Relaxed structures: P-1 CaGe2O5(100) on P-3m1 CaMg2N2(10-11)

2 cells of CaGe2O5(100) on 3 of CaMg2N2(10-11), with [001] along [2-1-1-3]; the film is strained by +2.2% and −4.4% in the plane and +1.5% along its normal. The learned potential PET-MAD placed the film on the substrate, for up to three pairs of terminations. DFT then relaxed up to 6 Å on each side of the interface, with the rest of the substrate held and the rest of the film rigid, and the same atoms of each slab alone.

The strained slab of P-1 CaGe2O5(100) alone (16 Ca, 32 Ge and 80 O atoms), relaxed in r2SCAN+rVV10:
128
Lattice="1.7616 6.768 0 -10.5694 0 0 0 0 33.6" pbc="T T F"
O -8.721 4.708 6.947
O -3.436 4.708 6.947
Ca -5.689 5.154 7.145
Ca -0.404 5.154 7.145
O -6.019 3.301 8.14
O -0.735 3.301 8.14
Ca -9.196 2.429 8.341
Ca -3.911 2.429 8.341
Ge -8.392 5.564 8.443
Ge -3.107 5.564 8.443
O -6.998 6.64 8.362
O -1.713 6.64 8.362
O -4.461 6.64 8.613
O 0.824 6.64 8.613
O -8.208 4.268 9.609
O -2.923 4.268 9.609
O -7.586 1.789 9.731
O -2.301 1.789 9.731
Ge -6.564 3.332 9.899
Ge -1.28 3.332 9.899
Ge -5.763 6.762 9.983
Ge -0.479 6.762 9.983
O -5.669 4.938 10.197
O -0.384 4.938 10.198
O -4.964 2.472 10.427
O 0.321 2.472 10.427
O -8.923 0 11.232
O -3.638 0 11.232
O -6.326 0.101 11.473
O -1.041 0.101 11.473
Ge -10.209 1.138 11.546
Ge -4.925 1.138 11.546
Ca -9.258 4.444 11.669
Ca -3.973 4.444 11.669
O -7.147 3.209 11.849
O -1.862 3.209 11.849
O -9.824 1.838 13.105
O -4.54 1.838 13.105
Ca -7.741 0.59 13.302
Ca -2.457 0.59 13.302
Ge -6.806 3.884 13.428
Ge -1.521 3.884 13.428
O -5.418 4.942 13.482
O -0.134 4.942 13.482
O -8.128 4.98 13.713
O -2.844 4.98 13.713
O -6.73 2.558 14.57
O -1.445 2.558 14.57
O -6.019 0.124 14.679
O -0.734 0.124 14.679
Ge -5.112 1.687 14.991
Ge 0.173 1.687 14.991
Ge -4.229 5.071 14.991
Ge 1.055 5.071 14.991
O -9.488 3.25 15.302
O -4.204 3.25 15.302
O -8.78 0.814 15.409
O -3.495 0.814 15.409
O -5.617 5.158 16.27
O -0.332 5.158 16.27
O -8.324 5.2 16.499
O -3.039 5.2 16.499
Ge -6.937 6.258 16.553
Ge -1.652 6.258 16.553
Ca -7.764 2.785 16.678
Ca -2.48 2.785 16.678
O -5.683 1.536 16.877
O -0.398 1.536 16.877
O -8.325 0.239 18.11
O -3.041 0.239 18.11
Ca -4.481 5.76 18.306
Ca 0.804 5.76 18.306
Ge -5.307 2.286 18.433
Ge -0.022 2.286 18.433
O -9.204 3.344 18.486
O -3.919 3.344 18.486
O -6.629 3.382 18.718
O -1.345 3.382 18.718
O -5.231 0.959 19.574
O 0.054 0.959 19.574
O -8.043 5.294 19.683
O -2.758 5.294 19.683
Ge -8.898 0.089 19.996
Ge -3.613 0.089 19.996
Ge -8.015 3.472 19.996
Ge -2.731 3.472 19.996
O -7.989 1.652 20.306
O -2.705 1.652 20.306
O -5.519 5.984 20.414
O -0.234 5.984 20.414
O -9.403 3.56 21.275
O -4.118 3.56 21.275
O -6.839 3.598 21.546
O -1.554 3.598 21.546
Ge -5.44 4.647 21.531
Ge -0.155 4.647 21.531
Ca -6.29 1.205 21.741
Ca -1.005 1.205 21.741
O -9.516 0.015 21.779
O -4.232 0.015 21.779
O -5.004 5.373 23.093
O 0.281 5.373 23.093
Ge -9.182 0.406 23.436
Ge -3.897 0.406 23.436
Ca -8.343 3.756 23.429
Ca -3.058 3.756 23.429
O -5.091 1.651 23.781
O 0.193 1.651 23.781
O -7.713 1.29 23.878
O -2.429 1.29 23.878
O -7.433 5.694 24.285
O -2.148 5.694 24.285
O -6.558 3.458 24.688
O -1.274 3.458 24.688
Ge -5.721 4.992 24.76
Ge -0.436 4.992 24.76
O -4.262 3.938 25.341
O 1.023 3.938 25.341
Ge -5.162 2.419 25.489
Ge 0.123 2.419 25.489
Ge -7.628 1.082 25.786
Ge -2.343 1.082 25.786
O -5.366 6.199 25.964
O -0.081 6.199 25.964
O -9.233 1.352 26.275
O -3.949 1.352 26.275
O -6.398 1.911 26.643
O -1.113 1.911 26.643
